Relaxed point defects in LaSr3Ta2Al2O12 (P-4m2)

Each is one defect in a periodic cell, named by the atoms that it adds and removes. Nearby atoms may have rearranged, and its site needn't be the most stable one. Unless it was free, the lattice is the bulk crystal's, which may come from another functional.

One O vacancy (Al8La4O47Sr12Ta8, net moment 3.2 μB), relaxed in r2SCAN:
79
Lattice="-5.5194 -5.5194 7.798 -5.5194 5.5194 7.798 -22.0777 0 15.5961" pbc="T T T"
O -1.388 -1.329 1.926
Al -2.757 0.005 1.952
O -2.745 0.018 3.864
Sr -2.769 2.76 3.912
O -4.181 -4.126 5.879
O -6.857 -1.393 5.879
O -4.181 -1.393 5.879
O -6.858 1.397 5.88
O -4.181 1.397 5.88
O -4.181 4.122 5.88
La -5.519 -5.513 7.795
O -5.519 -2.76 7.756
O -8.245 -0.023 7.834
La -5.519 -0.007 7.795
La -11.039 0.065 7.845
Sr -8.269 2.76 7.807
O -5.519 2.76 7.766
O -6.918 -4.18 9.729
O -9.634 -1.354 9.727
O -6.918 -1.339 9.729
Al -8.276 -0.005 9.75
O -12.466 1.292 9.72
O -9.612 1.292 9.72
O -6.907 1.329 9.724
Ta -11.039 -2.76 9.766
Sr -11.039 0.099 11.645
Sr -13.675 2.76 11.623
Sr -8.403 2.76 11.623
Sr -11.039 5.421 11.645
Sr -13.789 -2.76 11.71
O -11.039 -2.76 11.741
Sr -16.558 0.007 11.713
O -13.813 -0.018 11.662
O -8.265 -0.018 11.662
O -11.039 2.76 11.745
Al -11.039 -2.76 13.641
Ta -13.8 0.006 13.633
Al -11.039 2.76 13.605
O -15.219 -4.118 13.702
Al -16.558 -2.76 13.7
O -17.898 -1.401 13.702
O -15.219 -1.401 13.702
O -12.377 -1.397 13.678
O -17.898 1.394 13.678
O -15.219 1.394 13.678
O -12.377 1.393 13.677
Al -16.558 2.76 13.651
O -15.219 4.125 13.678
Sr -19.328 -2.76 15.605
La -16.558 -0.065 15.643
O -19.352 0.023 15.633
O -13.764 0.023 15.633
Sr -19.307 2.76 15.588
O -16.558 2.76 15.566
Sr -13.81 2.76 15.588
Ta -16.558 -2.76 17.319
O -20.69 -1.329 17.522
O -17.985 -1.292 17.518
O -15.131 -1.292 17.518
Al -19.321 0.005 17.548
O -20.679 1.339 17.527
O -17.963 1.354 17.525
O -15.153 1.354 17.525
O -17.963 4.166 17.525
Al -19.321 5.514 17.548
Ta -22.078 -2.76 17.58
Ta -22.078 2.76 17.572
O -22.078 -2.76 19.545
Sr -22.078 -0.007 19.511
O -19.332 0.018 19.46
O -22.078 2.76 19.561
Ta -24.836 -0.006 21.431
Ta -19.319 -0.006 21.431
O -23.417 -1.394 21.476
O -23.417 1.401 21.5
O -24.872 -0.023 23.431
O -26.199 -1.339 25.325
O -26.209 1.329 25.32
Ta -30.356 0.006 29.229
